Relaxed structures: PbZr0.5Ti0.5O3/KTa0.5Sb0.5O3 on YLuO3(001)

Each layer is strained to the substrate's lattice, and an alloy is one ordered cell. In a superlattice, the layers' middles were held while the interfaces relaxed.

Bulk KTa0.5Sb0.5O3, strained in its (001) plane, started from a⁻a⁻c⁻ tilts (KTa0.5Sb0.5O3), relaxed in r2SCAN:
{"group": "I4/mmm", "cell": {"a": 5.754, "c": 7.881}, "sites": [["K", "4d", 0, 0.5, 0.25], ["O", "4e", 0, 0, 0.2502], ["O", "8h", 0.2492, 0.2492, 0], ["Sb", "2b", 0, 0, 0.5], ["Ta", "2a", 0, 0, 0]]}

A superlattice of the two layers (11 K, 72 O, 13 Pb, 5 Sb, 6 Ta, 7 Ti and 6 Zr atoms), relaxed in r2SCAN:
120
Lattice="5.754 0 0 0 5.754 0 -0.179 0 47.6409" pbc="T T T"
Ta 0.131 5.75 0.028
Ti 3.096 2.898 0.058
K 2.911 0.01 1.973
O 5.74 0.006 1.98
K 0.059 2.878 1.981
O 2.881 2.883 1.968
Sb 0.01 0.004 3.95
O 1.448 1.442 3.934
O 4.32 1.447 3.939
Ta 2.893 2.881 3.924
O 1.448 4.319 3.933
O 4.321 4.315 3.939
O 0.002 0.002 5.912
K 2.88 0.002 5.911
K 0.007 2.879 5.912
O 2.878 2.879 5.918
Ta 0 0 7.881
O 1.434 1.434 7.881
O 4.32 1.434 7.881
Sb 2.877 2.877 7.881
O 1.434 4.32 7.881
O 4.32 4.32 7.881
O 2.877 2.877 9.849
O 0 0 9.853
K 2.877 0 9.851
K 0 2.877 9.851
Sb 0 0 11.821
O 1.443 1.443 11.821
O 4.311 1.443 11.821
Ta 2.877 2.877 11.821
O 1.443 4.311 11.821
O 4.311 4.311 11.821
O 0 0 13.79
K 2.877 0 13.792
K 0 2.877 13.791
O 2.877 2.877 13.793
Ta -0.001 0 15.744
O 1.428 1.431 15.747
O 4.32 1.431 15.754
Sb 2.874 2.878 15.754
O 1.43 4.32 15.751
O 4.319 4.32 15.759
K 2.87 0.024 17.705
K 0 2.872 17.709
O 2.858 2.862 17.71
O 0.009 5.751 17.721
Sb -0.012 0.019 19.668
O 1.454 1.41 19.737
O 4.295 1.425 19.684
Ta 2.881 2.95 19.696
O 1.44 4.302 19.684
O 4.302 4.305 19.651
O 2.912 2.808 21.636
O -0.044 5.71 21.595
K -0.018 2.907 21.701
Pb 2.821 0.305 21.775
O 1.52 1.394 23.571
O 1.501 4.253 23.616
Zr -0.035 0.055 23.665
O 4.194 1.368 23.697
Ti 2.828 3.001 23.678
O 4.306 4.18 23.809
Pb 2.781 0.294 25.585
O 2.721 2.73 25.599
Pb 5.648 3.165 25.678
O 0.182 5.633 25.724
O 4.29 1.316 27.512
O 4.411 4.245 27.485
Ti -0.081 0.1 27.677
Zr 2.842 2.963 27.679
O 1.379 1.341 27.843
O 1.361 4.306 27.864
Pb -0.01 3.095 29.616
O 5.445 5.641 29.595
Pb 2.731 0.196 29.658
O 3.116 2.78 29.73
O 1.418 1.476 31.402
O 1.417 4.276 31.403
Zr -0.069 0 31.66
Ti 2.808 2.877 31.66
O 4.199 1.478 31.918
O 4.198 4.278 31.918
O 2.479 2.877 33.589
O 0.232 0 33.726
Pb 2.865 0 33.651
Pb 5.6 2.877 33.665
O 4.268 1.401 35.398
O 4.266 4.355 35.398
Ti -0.097 0 35.655
Zr 2.78 2.877 35.655
O 1.295 1.399 35.913
O 1.293 4.353 35.913
O 5.329 0 37.584
Pb -0.039 2.877 37.646
Pb 2.696 0 37.66
O 3.082 2.877 37.722
O 1.359 4.31 39.426
O 1.236 1.563 39.469
Ti 2.848 2.867 39.646
Zr -0.085 5.726 39.625
O 4.034 1.411 39.818
O 4.131 4.26 39.862
O 2.466 2.87 41.61
O -0.133 0.111 41.734
Pb 0.102 2.711 41.682
Pb 3.055 5.726 41.697
O 4.06 1.315 43.649
O 4.184 4.381 43.586
O 1.088 1.521 43.742
Zr 2.82 2.896 43.673
Ti -0.034 5.74 43.673
O 1.222 4.405 43.754
O 5.431 0.018 45.684
Pb 3.007 0.071 45.684
Pb 0.169 2.852 45.731
O 2.593 2.864 45.749
O 1.187 1.433 47.59
O 4.086 1.45 47.607
O 1.206 4.337 47.598
O 4.098 4.32 47.62
